Relaxed structures from a DFT study of atomic H adsorbed on Mo(110) precovered with 4.5 N(CH3)2 per nm²

They can include metastable forms and reference structures, such as a clean host or a free molecule. Learned potentials proposed many of the starting structures, and made any amorphous part.

A slab (C10H30Mo64N5), relaxed in rev-vdW-DF2 with the first 32 atoms held:
109
Lattice="10.9074 0 0 -3.6358 10.2836 0 0 0 25" pbc="T T F"
Mo 0 0 6
Mo 2.727 0 6
Mo 5.454 0 6
Mo 8.181 0 6
Mo -0.909 2.571 6
Mo 1.818 2.571 6
Mo 4.545 2.571 6
Mo 7.272 2.571 6
Mo -1.818 5.142 6
Mo 0.909 5.142 6
Mo 3.636 5.142 6
Mo 6.363 5.142 6
Mo -2.727 7.713 6
Mo 0 7.713 6
Mo 2.727 7.713 6
Mo 5.454 7.713 6
Mo 0.909 1.285 8.226
Mo 3.636 1.285 8.226
Mo 6.363 1.285 8.226
Mo 9.089 1.285 8.226
Mo 0 3.856 8.226
Mo 2.727 3.856 8.226
Mo 5.454 3.856 8.226
Mo 8.181 3.856 8.226
Mo -0.909 6.427 8.226
Mo 1.818 6.427 8.226
Mo 4.545 6.427 8.226
Mo 7.272 6.427 8.226
Mo -1.818 8.998 8.226
Mo 0.909 8.998 8.226
Mo 3.636 8.998 8.226
Mo 6.363 8.998 8.226
Mo 5.442 0.019 10.447
Mo 4.556 2.552 10.447
Mo 3.614 5.15 10.437
Mo 2.749 7.704 10.437
Mo 2.707 0.019 10.473
Mo 8.18 0.015 10.465
Mo 10.885 0.018 10.465
Mo -0.887 2.553 10.465
Mo 1.818 2.556 10.465
Mo 7.292 2.552 10.473
Mo 0.878 5.177 10.469
Mo 6.346 5.158 10.454
Mo 9.051 5.179 10.503
Mo -2.688 7.676 10.503
Mo 0.016 7.697 10.454
Mo 5.485 7.677 10.469
Mo 5.454 3.836 12.524
Mo 2.706 3.881 12.511
Mo 8.195 3.87 12.537
Mo -1.832 8.985 12.536
Mo 0.909 9.019 12.524
Mo 3.657 8.974 12.512
Mo -0.029 3.846 12.551
Mo 6.392 9.008 12.551
Mo 3.656 1.237 12.684
Mo 9.092 1.212 12.74
Mo 6.343 1.334 12.685
Mo 0.907 1.358 12.741
Mo 1.84 6.393 12.665
Mo 4.522 6.461 12.665
Mo 7.244 6.356 12.951
Mo -0.882 6.499 12.951
N 7.627 1.142 14.447
N 2.373 1.429 14.447
N 5.583 6.182 14.525
N 0.779 6.668 14.526
N -2.273 6.431 14.644
H 2.509 3.572 14.655
H 5.463 4.003 14.661
H 0.903 8.846 14.664
H 3.851 9.283 14.656
H 7.537 3.205 14.867
H -1.168 9.651 14.868
H 9.201 4.41 15.003
H -2.84 8.452 14.995
H 0.651 4.638 15.14
H 5.706 8.211 15.143
C 5.301 4.938 15.249
C 2.47 2.639 15.259
C 1.063 7.91 15.252
C 3.893 10.216 15.259
C 2.412 0.322 15.405
C 7.591 2.251 15.405
C 8.811 5.284 15.547
C 1.033 5.6 15.506
C 5.327 7.248 15.508
C -2.452 7.58 15.543
H 4.252 4.92 15.599
H 2.111 7.925 15.604
H 2.118 5.499 15.705
H 4.241 7.346 15.707
H 3.388 2.62 15.881
H 1.591 2.752 15.926
H 4.771 10.102 15.926
H 2.975 10.236 15.881
H 7.859 5.021 16.036
H -1.5 7.844 16.033
H 1.512 0.32 16.052
H 3.31 0.389 16.055
H 6.694 2.186 16.056
H 8.492 2.25 16.051
H 5.952 4.825 16.139
H 0.41 8.024 16.141
H 7.741 7.337 16.346
H -1.382 5.529 16.351
H 0.55 5.831 16.476
H 5.81 7.016 16.477

A slab (C10H30Mo64N5), relaxed in rev-vdW-DF2 with the first 32 atoms held:
109
Lattice="10.9074 0 0 -3.6358 10.2836 0 0 0 25" pbc="T T F"
Mo 0 0 6
Mo 2.727 0 6
Mo 5.454 0 6
Mo 8.181 0 6
Mo -0.909 2.571 6
Mo 1.818 2.571 6
Mo 4.545 2.571 6
Mo 7.272 2.571 6
Mo -1.818 5.142 6
Mo 0.909 5.142 6
Mo 3.636 5.142 6
Mo 6.363 5.142 6
Mo -2.727 7.713 6
Mo 0 7.713 6
Mo 2.727 7.713 6
Mo 5.454 7.713 6
Mo 0.909 1.285 8.226
Mo 3.636 1.285 8.226
Mo 6.363 1.285 8.226
Mo 9.089 1.285 8.226
Mo 0 3.856 8.226
Mo 2.727 3.856 8.226
Mo 5.454 3.856 8.226
Mo 8.181 3.856 8.226
Mo -0.909 6.427 8.226
Mo 1.818 6.427 8.226
Mo 4.545 6.427 8.226
Mo 7.272 6.427 8.226
Mo -1.818 8.998 8.226
Mo 0.909 8.998 8.226
Mo 3.636 8.998 8.226
Mo 6.363 8.998 8.226
Mo 2.706 0.013 10.44
Mo -0.888 2.559 10.446
Mo 1.839 2.559 10.436
Mo 6.359 5.133 10.443
Mo 2.724 7.714 10.45
Mo 5.436 0.022 10.489
Mo 8.148 0.033 10.488
Mo 10.875 0.025 10.469
Mo 7.304 2.529 10.502
Mo 4.545 2.559 10.492
Mo 0.919 5.15 10.474
Mo 3.623 5.152 10.472
Mo 9.084 5.152 10.463
Mo -2.714 7.695 10.46
Mo 0.022 7.707 10.452
Mo 5.472 7.703 10.45
Mo -0.012 3.825 12.521
Mo 8.172 3.803 12.548
Mo 5.496 3.857 12.548
Mo -1.814 9.021 12.526
Mo 3.609 9.001 12.547
Mo 6.381 8.977 12.537
Mo 4.627 6.428 12.55
Mo 0.907 8.953 12.56
Mo 0.917 1.236 12.666
Mo 3.585 1.381 12.662
Mo 2.749 3.963 12.701
Mo -0.92 6.35 12.683
Mo 1.779 6.446 12.681
Mo 7.313 6.491 12.698
Mo 6.295 1.246 12.923
Mo 9.066 1.268 12.916
N 4.664 1.345 14.535
N -0.231 1.354 14.502
N 2.474 5.441 14.49
N -2.235 6.426 14.463
H 4.411 8.956 14.484
N 7.667 0.822 14.582
H 4.62 5.85 14.587
H -0.282 3.478 14.688
H 8.504 4.325 14.79
H -1.912 8.522 14.772
H 4.896 3.441 14.866
H 0.912 9.514 14.888
H 6.964 9.567 14.976
H 0.442 5.25 15.072
C 3.677 5.893 15.197
C 4.036 9.763 15.18
C -0.003 2.575 15.271
C -2.083 7.588 15.343
C -0.047 0.247 15.445
C 4.363 0.198 15.402
C 4.475 2.545 15.364
H 7.351 2.771 15.357
C 8.51 5.275 15.357
C 1.421 5.452 15.521
H 1.055 2.66 15.577
H 3.401 2.741 15.555
H 3.55 6.913 15.605
H 3.052 9.48 15.583
H 3.302 0.209 15.717
C 7.57 1.758 15.713
H 1.005 0.184 15.788
H 7.561 5.342 15.926
H 3.914 5.219 16.048
H 1.366 6.448 16.003
H -1.207 7.458 16.012
H 7.926 7.747 15.972
H 4.77 9.693 16.005
H -1.564 5.203 16.087
H -0.632 2.625 16.184
H 4.984 0.204 16.322
H 10.231 0.387 16.347
H 8.507 1.769 16.297
H 4.98 2.449 16.346
H 1.631 4.708 16.317
H 6.767 1.449 16.405

A slab (C10H30Mo64N5), relaxed in rev-vdW-DF2 with the first 32 atoms held:
109
Lattice="10.9074 0 0 -3.6358 10.2836 0 0 0 25" pbc="T T F"
Mo 0 0 6
Mo 2.727 0 6
Mo 5.454 0 6
Mo 8.181 0 6
Mo -0.909 2.571 6
Mo 1.818 2.571 6
Mo 4.545 2.571 6
Mo 7.272 2.571 6
Mo -1.818 5.142 6
Mo 0.909 5.142 6
Mo 3.636 5.142 6
Mo 6.363 5.142 6
Mo -2.727 7.713 6
Mo 0 7.713 6
Mo 2.727 7.713 6
Mo 5.454 7.713 6
Mo 0.909 1.285 8.226
Mo 3.636 1.285 8.226
Mo 6.363 1.285 8.226
Mo 9.089 1.285 8.226
Mo 0 3.856 8.226
Mo 2.727 3.856 8.226
Mo 5.454 3.856 8.226
Mo 8.181 3.856 8.226
Mo -0.909 6.427 8.226
Mo 1.818 6.427 8.226
Mo 4.545 6.427 8.226
Mo 7.272 6.427 8.226
Mo -1.818 8.998 8.226
Mo 0.909 8.998 8.226
Mo 3.636 8.998 8.226
Mo 6.363 8.998 8.226
Mo 5.447 0.007 10.448
Mo 4.526 2.57 10.447
Mo 7.284 2.56 10.437
Mo 9.983 2.585 10.441
Mo 6.379 5.125 10.446
Mo 10.886 0.009 10.477
Mo 1.831 2.559 10.452
Mo 0.931 5.129 10.456
Mo 3.601 5.158 10.481
Mo 9.051 5.165 10.47
Mo 0.038 7.696 10.482
Mo 2.704 7.73 10.467
Mo 5.501 7.691 10.491
Mo 8.134 7.733 10.483
Mo -0.894 10.275 10.455
Mo 4.581 10.268 10.472
Mo 0.949 1.28 12.536
Mo 6.343 1.273 12.535
Mo -0.015 3.882 12.519
Mo 5.433 3.858 12.529
Mo -0.928 6.43 12.531
Mo 4.564 6.434 12.54
Mo 3.654 8.977 12.532
Mo 3.647 1.268 12.61
Mo -1.8 8.986 12.552
Mo 9.054 1.326 12.655
Mo 2.771 3.855 12.683
Mo 8.215 3.85 12.671
Mo 0.861 8.986 12.702
Mo 1.82 6.409 12.896
Mo 7.262 6.413 12.934
Mo 6.327 9.066 12.93
N 9.587 0.45 14.537
N 7.571 4.758 14.524
N 2.161 4.857 14.506
N 1.445 7.913 14.508
H 0.154 4.037 14.64
H 5.521 4.008 14.618
N 6.945 7.81 14.604
H 0.801 0.875 14.708
H 3.465 8.617 14.696
H -2.034 8.749 14.809
H 7.513 0.367 14.999
H -0.457 7.142 14.986
H -1.43 5.429 15.148
H 4.084 5.529 15.055
H 4.998 7.136 15.062
C 6.46 4.096 15.215
C -0.167 0.998 15.256
C 1.057 4.261 15.254
C 2.541 8.473 15.295
C -2.813 8.232 15.408
C 8.472 0.56 15.494
H -0.329 2.063 15.482
H 6.738 3.075 15.536
C 8.62 4.877 15.547
C 3.21 5.057 15.513
C 0.38 7.652 15.479
C 5.907 7.463 15.579
H 1.382 3.312 15.721
H 2.25 9.444 15.735
H 8.432 1.584 15.912
H 8.974 3.878 15.874
H 3.528 4.088 15.948
H -2.331 7.38 15.91
H 0.001 8.595 15.921
H 6.141 4.662 16.113
H 0.691 4.933 16.056
H 2.841 7.794 16.119
H -0.002 0.482 16.223
H 5.648 8.331 16.212
H -3.129 8.937 16.196
H 2.844 5.692 16.344
H 6.251 6.657 16.253
H 0.752 7.018 16.309
H 8.235 5.394 16.45
H 4.953 10.149 16.351

A slab (C10H31Mo64N5), relaxed in rev-vdW-DF2 with the first 32 atoms held:
110
Lattice="10.9074 0 0 -3.6358 10.2836 0 0 0 22.5" pbc="T T F"
Mo 0 0 6
Mo 2.727 0 6
Mo 5.454 0 6
Mo 8.181 0 6
Mo -0.909 2.571 6
Mo 1.818 2.571 6
Mo 4.545 2.571 6
Mo 7.272 2.571 6
Mo -1.818 5.142 6
Mo 0.909 5.142 6
Mo 3.636 5.142 6
Mo 6.363 5.142 6
Mo -2.727 7.713 6
Mo 0 7.713 6
Mo 2.727 7.713 6
Mo 5.454 7.713 6
Mo 0.909 1.285 8.226
Mo 3.636 1.285 8.226
Mo 6.363 1.285 8.226
Mo 9.089 1.285 8.226
Mo 0 3.856 8.226
Mo 2.727 3.856 8.226
Mo 5.454 3.856 8.226
Mo 8.181 3.856 8.226
Mo -0.909 6.427 8.226
Mo 1.818 6.427 8.226
Mo 4.545 6.427 8.226
Mo 7.272 6.427 8.226
Mo -1.818 8.998 8.226
Mo 0.909 8.998 8.226
Mo 3.636 8.998 8.226
Mo 6.363 8.998 8.226
Mo -0.882 2.565 10.449
Mo 1.817 2.573 10.449
Mo 9.071 5.15 10.444
Mo -2.71 7.701 10.435
Mo 5.471 7.704 10.443
Mo 1.815 10.275 10.443
Mo 0.009 0.008 10.473
Mo 2.714 0.009 10.471
Mo 8.176 0.012 10.462
Mo 7.29 2.55 10.459
Mo 4.565 2.56 10.45
Mo 0.897 5.168 10.494
Mo 3.605 5.175 10.488
Mo 6.328 5.172 10.473
Mo 0.003 7.701 10.483
Mo 2.76 7.672 10.501
Mo 5.475 3.833 12.533
Mo 8.218 3.855 12.54
Mo 3.627 8.943 12.547
Mo 0.945 8.989 12.546
Mo 6.346 8.973 12.521
Mo 3.718 1.28 12.551
Mo 0.028 3.791 12.559
Mo 2.714 3.856 12.552
Mo 9.076 1.223 12.689
Mo 0.877 1.297 12.679
Mo 6.406 1.349 12.698
Mo 7.249 6.397 12.66
Mo -0.935 6.522 12.687
Mo -1.804 9.097 12.697
Mo 1.753 6.384 12.931
Mo 4.519 6.418 12.923
H 8.579 5.511 13.7
N 1.564 0.286 14.489
N 7.753 1.266 14.469
H 3.529 3.801 14.482
N 6.104 6.494 14.508
H 3.71 0.687 14.584
N 3.124 5.946 14.588
N 0.149 6.492 14.555
H 6.085 8.616 14.7
H 8.043 3.36 14.801
H 3.966 9.443 14.776
H -0.003 4.381 14.905
H 0.386 8.589 14.878
H 6.033 4.42 14.966
H 10.438 0.102 15.073
C 2.767 0.738 15.194
C 3.127 4.598 15.176
C 7.593 0.106 15.35
C 6.358 7.708 15.278
C 7.885 2.421 15.364
C -0.148 5.349 15.429
C 6.279 5.383 15.446
C -0.038 7.697 15.379
H 2.81 7.891 15.371
C 0.511 0.301 15.521
H 2.644 1.761 15.596
H 2.138 4.299 15.552
H 7.422 7.777 15.568
H -1.112 7.896 15.567
C 3.034 6.878 15.723
H 7.327 5.324 15.802
H -1.199 5.383 15.779
H 6.64 0.16 15.912
H 3.003 0.068 16.049
H 0.459 1.298 16.003
H 8.757 2.294 16.038
H 6.979 2.561 15.987
H 3.841 4.526 16.018
H 8.422 0.034 16.085
H 5.745 7.763 16.202
H 0.499 5.34 16.328
H 5.636 5.51 16.339
H 3.976 6.892 16.297
H -2.917 9.84 16.318
H 2.239 6.567 16.422
H 0.466 7.603 16.361

A slab (C10H31Mo64N5), relaxed in rev-vdW-DF2 with the first 32 atoms held:
110
Lattice="10.9074 0 0 -3.6358 10.2836 0 0 0 22.5" pbc="T T F"
Mo 0 0 6
Mo 2.727 0 6
Mo 5.454 0 6
Mo 8.181 0 6
Mo -0.909 2.571 6
Mo 1.818 2.571 6
Mo 4.545 2.571 6
Mo 7.272 2.571 6
Mo -1.818 5.142 6
Mo 0.909 5.142 6
Mo 3.636 5.142 6
Mo 6.363 5.142 6
Mo -2.727 7.713 6
Mo 0 7.713 6
Mo 2.727 7.713 6
Mo 5.454 7.713 6
Mo 0.909 1.285 8.226
Mo 3.636 1.285 8.226
Mo 6.363 1.285 8.226
Mo 9.089 1.285 8.226
Mo 0 3.856 8.226
Mo 2.727 3.856 8.226
Mo 5.454 3.856 8.226
Mo 8.181 3.856 8.226
Mo -0.909 6.427 8.226
Mo 1.818 6.427 8.226
Mo 4.545 6.427 8.226
Mo 7.272 6.427 8.226
Mo -1.818 8.998 8.226
Mo 0.909 8.998 8.226
Mo 3.636 8.998 8.226
Mo 6.363 8.998 8.226
Mo 7.271 2.561 10.444
Mo 3.638 5.142 10.444
Mo 6.381 5.131 10.447
Mo -0.021 7.726 10.446
Mo -3.615 10.275 10.443
Mo -0.888 10.272 10.432
Mo -0.911 2.582 10.465
Mo 1.826 2.58 10.481
Mo 4.53 2.58 10.471
Mo -1.802 5.123 10.463
Mo 0.937 5.138 10.452
Mo 2.716 7.735 10.489
Mo 5.423 7.747 10.49
Mo 8.145 7.741 10.466
Mo 4.577 10.24 10.5
Mo 1.819 10.27 10.49
Mo 0.908 1.249 12.523
Mo 9.095 1.231 12.547
Mo 6.402 1.282 12.546
Mo 4.52 6.42 12.55
Mo 7.308 6.396 12.535
Mo -0.921 6.472 12.531
Mo 5.532 3.85 12.553
Mo 1.849 6.359 12.571
Mo 3.656 1.379 12.706
Mo -0.044 3.779 12.728
Mo 2.715 3.852 12.676
Mo 8.201 3.909 12.702
Mo -1.814 8.95 12.671
Mo 0.853 9.1 12.664
Mo 3.568 8.95 12.917
Mo 6.336 8.987 12.921
H 0.404 5.524 13.594
N 3.373 2.852 14.499
N 9.483 3.732 14.493
H 5.335 6.357 14.476
N -2.961 9.053 14.51
N 1.945 9.064 14.532
H 5.516 3.256 14.597
N 4.936 8.509 14.579
H 0.673 0.892 14.707
H 9.43 1.595 14.698
H 5.819 0.877 14.852
H 1.87 6.953 14.903
H -1.263 5.8 14.956
H 7.843 6.98 14.974
H 1.333 2.682 15.072
C 4.575 3.3 15.209
C 4.95 7.162 15.17
C 9.34 2.522 15.303
C -2.72 10.264 15.291
H 8.206 0.156 15.372
C -2.784 7.937 15.444
C 1.654 7.918 15.405
C 1.759 10.268 15.355
H 4.322 0.187 15.545
C 2.314 2.877 15.524
C -1.393 4.836 15.463
H 1.97 0.041 15.615
H 4.451 4.321 15.614
H 3.968 6.869 15.57
H 0.588 7.906 15.703
C 4.827 9.434 15.718
H 8.364 2.5 15.828
H -1.729 7.855 15.774
H 2.265 3.877 16.001
H 5.681 7.095 15.997
H -0.765 2.449 16.067
H 4.808 2.628 16.062
H 8.575 4.878 16.051
H 0.274 0.036 16.194
H -0.548 4.705 16.172
H 2.512 2.135 16.325
H 2.261 7.949 16.333
H 5.772 9.473 16.287
H 2.265 10.175 16.337
H 7.506 8.082 16.354
H 4.045 9.097 16.42

A slab (C10H31Mo64N5), relaxed in rev-vdW-DF2 with the first 32 atoms held:
110
Lattice="10.9074 0 0 -3.6358 10.2836 0 0 0 22.5" pbc="T T F"
Mo 0 0 6
Mo 2.727 0 6
Mo 5.454 0 6
Mo 8.181 0 6
Mo -0.909 2.571 6
Mo 1.818 2.571 6
Mo 4.545 2.571 6
Mo 7.272 2.571 6
Mo -1.818 5.142 6
Mo 0.909 5.142 6
Mo 3.636 5.142 6
Mo 6.363 5.142 6
Mo -2.727 7.713 6
Mo 0 7.713 6
Mo 2.727 7.713 6
Mo 5.454 7.713 6
Mo 0.909 1.285 8.226
Mo 3.636 1.285 8.226
Mo 6.363 1.285 8.226
Mo 9.089 1.285 8.226
Mo 0 3.856 8.226
Mo 2.727 3.856 8.226
Mo 5.454 3.856 8.226
Mo 8.181 3.856 8.226
Mo -0.909 6.427 8.226
Mo 1.818 6.427 8.226
Mo 4.545 6.427 8.226
Mo 7.272 6.427 8.226
Mo -1.818 8.998 8.226
Mo 0.909 8.998 8.226
Mo 3.636 8.998 8.226
Mo 6.363 8.998 8.226
Mo 10.902 0.003 10.448
Mo 7.256 2.584 10.445
Mo 3.656 5.127 10.45
Mo 6.385 5.13 10.436
Mo -0.006 7.706 10.442
Mo -0.892 10.275 10.445
Mo 1.787 2.603 10.485
Mo 4.515 2.594 10.466
Mo 9.986 2.591 10.494
Mo 0.944 5.102 10.509
Mo 9.089 5.13 10.495
Mo 2.724 7.722 10.459
Mo 5.463 7.72 10.476
Mo 8.163 7.726 10.464
Mo 1.832 10.265 10.457
Mo 4.566 10.276 10.452
Mo 3.656 1.268 12.538
Mo 6.365 1.306 12.527
Mo 4.526 6.385 12.522
Mo -0.911 6.459 12.546
Mo 9.099 1.241 12.564
Mo 0.892 1.286 12.553
Mo 1.837 6.362 12.555
Mo -1.734 9.005 12.551
Mo 5.459 3.803 12.671
Mo 8.121 3.949 12.672
Mo 7.312 6.519 12.713
Mo 3.625 8.915 12.678
Mo 6.324 9.013 12.678
Mo 0.949 9.067 12.688
Mo 2.726 3.793 12.934
Mo -0.079 3.796 12.96
H 0.358 5.634 13.682
H 1.684 1.179 14.459
N 4.324 3.899 14.516
N 7.02 7.992 14.486
N 2.31 8.989 14.456
N 1.321 3.34 14.611
N 9.178 3.804 14.551
H -1.743 8.394 14.589
H 4.259 6.021 14.7
H 6.273 0.8 14.764
H 9.125 1.66 14.81
H 2.153 6.887 14.789
H 4.278 1.828 14.981
H -1.654 5.889 14.965
H 4.986 7.797 15.063
C 1.325 1.981 15.173
C -2.685 8.434 15.201
C 4.522 5.12 15.293
C 2.469 10.15 15.335
C 8.903 2.608 15.355
C 8.943 4.949 15.449
C 2.146 7.84 15.352
C 4.527 2.792 15.454
H 1.138 5.272 15.494
C 5.964 8.002 15.514
H 0.351 1.697 15.596
H 5.57 5.21 15.628
H -2.81 9.45 15.619
H 7.842 2.574 15.665
H 7.869 5.036 15.709
H 5.582 2.744 15.793
C 1.254 4.224 15.787
H 1.191 7.901 15.911
H 5.209 0.026 15.969
H 2.079 1.884 15.977
H -2.45 7.75 16.044
H 5.907 9 15.994
H 3.348 10.02 16
H 2.974 7.775 16.09
H 3.867 5.164 16.187
H 9.521 2.586 16.276
H 6.173 7.261 16.313
H 3.901 2.916 16.36
H 0.399 3.949 16.43
H 2.161 4.117 16.407
H -1.4 4.845 16.397

A slab (C10H31Mo64N5), relaxed in rev-vdW-DF2 with the first 32 atoms held:
110
Lattice="10.9074 0 0 -3.6358 10.2836 0 0 0 22.5" pbc="T T F"
Mo 0 0 6
Mo 2.727 0 6
Mo 5.454 0 6
Mo 8.181 0 6
Mo -0.909 2.571 6
Mo 1.818 2.571 6
Mo 4.545 2.571 6
Mo 7.272 2.571 6
Mo -1.818 5.142 6
Mo 0.909 5.142 6
Mo 3.636 5.142 6
Mo 6.363 5.142 6
Mo -2.727 7.713 6
Mo 0 7.713 6
Mo 2.727 7.713 6
Mo 5.454 7.713 6
Mo 0.909 1.285 8.226
Mo 3.636 1.285 8.226
Mo 6.363 1.285 8.226
Mo 9.089 1.285 8.226
Mo 0 3.856 8.226
Mo 2.727 3.856 8.226
Mo 5.454 3.856 8.226
Mo 8.181 3.856 8.226
Mo -0.909 6.427 8.226
Mo 1.818 6.427 8.226
Mo 4.545 6.427 8.226
Mo 7.272 6.427 8.226
Mo -1.818 8.998 8.226
Mo 0.909 8.998 8.226
Mo 3.636 8.998 8.226
Mo 6.363 8.998 8.226
Mo 5.436 0.012 10.444
Mo 0.915 5.128 10.438
Mo -1.816 5.156 10.439
Mo 4.544 10.265 10.43
Mo 2.708 0.02 10.494
Mo 10.875 0.027 10.465
Mo -0.901 2.547 10.496
Mo 1.843 2.56 10.489
Mo 4.547 2.565 10.455
Mo 7.283 2.568 10.475
Mo 3.641 5.139 10.465
Mo 6.382 5.118 10.477
Mo 0.017 7.714 10.455
Mo 2.701 7.708 10.464
Mo 5.464 7.701 10.45
Mo 8.154 7.727 10.463
Mo 6.361 1.26 12.533
Mo 0.021 3.861 12.523
Mo -0.91 6.38 12.53
Mo -1.841 9.024 12.536
Mo 3.672 9.014 12.516
Mo 2.757 3.895 12.58
Mo 4.537 6.405 12.561
Mo 3.654 1.244 12.682
Mo 9.194 1.308 12.689
Mo 8.097 3.829 12.729
Mo 5.463 3.865 12.684
Mo 1.869 6.473 12.682
Mo 7.253 6.485 12.665
Mo 0.817 8.944 12.682
Mo 6.335 8.973 12.688
Mo 0.961 1.299 12.922
H 8.592 5.527 13.687
H 6.954 1.251 14.519
N 2.559 1.457 14.541
N -0.58 1.677 14.528
N 6.73 3.44 14.465
N 1.332 7.696 14.457
N 6.749 7.709 14.488
H -0.108 3.815 14.635
H 2.3 3.602 14.718
H -0.496 6.616 14.79
H 4.739 7.011 14.802
H -2.125 8.198 14.822
H 3.152 8.779 14.786
H -0.761 9.7 15.009
C 6.654 2.143 15.143
H 6.712 5.435 15.103
C -0.641 2.991 15.18
H 6.531 9.965 15.151
C 2.641 2.71 15.3
C 0.34 7.081 15.348
C 5.577 7.493 15.35
C 2.35 8.261 15.349
H 9.231 3.335 15.355
C 7.891 7.892 15.393
C 2.843 0.392 15.515
C 6.622 4.439 15.537
C 10.139 0.682 15.591
H 5.657 1.961 15.583
H 3.668 2.902 15.659
H 5.19 8.445 15.758
H 8.145 6.946 15.911
H 3.829 0.553 15.997
H 7.4 2.089 15.964
H 0.808 6.28 15.956
H 2.828 7.479 15.971
H -0.105 7.821 16.044
H 1.898 9.013 16.028
H 9.164 0.815 16.099
H 5.653 4.358 16.069
H 1.974 2.686 16.186
H -0.124 2.963 16.161
H 5.819 6.84 16.21
H 7.69 8.655 16.167
H 2.081 0.364 16.319
H 7.428 4.299 16.288
H 0.021 0.766 16.365

A slab (C10H30Mo64N5), relaxed in rev-vdW-DF2 with the first 32 atoms held:
109
Lattice="10.9074 0 0 -3.6358 10.2836 0 0 0 22.5" pbc="T T F"
Mo 0 0 6
Mo 2.727 0 6
Mo 5.454 0 6
Mo 8.181 0 6
Mo -0.909 2.571 6
Mo 1.818 2.571 6
Mo 4.545 2.571 6
Mo 7.272 2.571 6
Mo -1.818 5.142 6
Mo 0.909 5.142 6
Mo 3.636 5.142 6
Mo 6.363 5.142 6
Mo -2.727 7.713 6
Mo 0 7.713 6
Mo 2.727 7.713 6
Mo 5.454 7.713 6
Mo 0.909 1.285 8.226
Mo 3.636 1.285 8.226
Mo 6.363 1.285 8.226
Mo 9.089 1.285 8.226
Mo 0 3.856 8.226
Mo 2.727 3.856 8.226
Mo 5.454 3.856 8.226
Mo 8.181 3.856 8.226
Mo -0.909 6.427 8.226
Mo 1.818 6.427 8.226
Mo 4.545 6.427 8.226
Mo 7.272 6.427 8.226
Mo -1.818 8.998 8.226
Mo 0.909 8.998 8.226
Mo 3.636 8.998 8.226
Mo 6.363 8.998 8.226
Mo 4.563 2.561 10.45
Mo 9.068 5.154 10.44
Mo -2.707 7.7 10.435
Mo 5.475 7.701 10.445
Mo 1.814 10.275 10.443
Mo 0.011 0.008 10.474
Mo 2.715 0.01 10.472
Mo 8.175 0.01 10.463
Mo -0.887 2.565 10.452
Mo 1.815 2.573 10.45
Mo 7.284 2.553 10.461
Mo 0.891 5.164 10.489
Mo 3.603 5.175 10.488
Mo 6.33 5.167 10.469
Mo 0 7.701 10.492
Mo 2.759 7.671 10.502
Mo 3.718 1.287 12.549
Mo 5.473 3.836 12.537
Mo 2.7 3.859 12.548
Mo 8.184 3.88 12.526
Mo 3.627 8.945 12.547
Mo 0.951 8.998 12.549
Mo 6.351 8.968 12.522
Mo -0.001 3.811 12.56
Mo 9.079 1.209 12.683
Mo 0.871 1.304 12.681
Mo 6.405 1.349 12.698
Mo 7.279 6.378 12.666
Mo -0.961 6.523 12.661
Mo -1.796 9.106 12.701
Mo 1.749 6.387 12.922
Mo 4.52 6.412 12.916
N 1.569 0.299 14.49
N 7.764 1.285 14.463
H 3.501 3.818 14.488
N 0.116 6.478 14.534
N 6.129 6.498 14.501
H 3.717 0.701 14.582
N 3.122 5.969 14.581
H 6.086 8.624 14.685
H 8.086 3.383 14.768
H 3.965 9.469 14.795
H -0.001 4.36 14.878
H 0.357 8.57 14.883
H 6.048 4.429 14.979
H 10.445 0.116 15.077
C 2.775 0.748 15.194
C 3.126 4.627 15.182
C 7.917 2.449 15.34
C 6.358 7.72 15.27
C 7.606 0.137 15.36
C -0.186 5.326 15.395
C 6.31 5.393 15.447
C -0.076 7.675 15.369
H 2.801 7.917 15.354
C 0.519 0.314 15.524
H -1.151 7.876 15.55
H 2.653 1.769 15.601
H 2.142 4.344 15.584
H 7.415 7.802 15.581
H -1.248 5.336 15.708
C 3.02 6.905 15.712
H 7.362 5.327 15.79
H 6.658 0.204 15.931
H 3.012 0.074 16.045
H 0.47 1.31 16.008
H 8.793 2.322 16.009
H 7.017 2.609 15.968
H 3.857 4.559 16.009
H 8.44 0.068 16.089
H 5.726 7.773 16.18
H 0.434 5.328 16.315
H 5.681 5.536 16.348
H 3.956 6.917 16.298
H -2.908 9.852 16.319
H 2.216 6.596 16.403
H 0.416 7.568 16.356
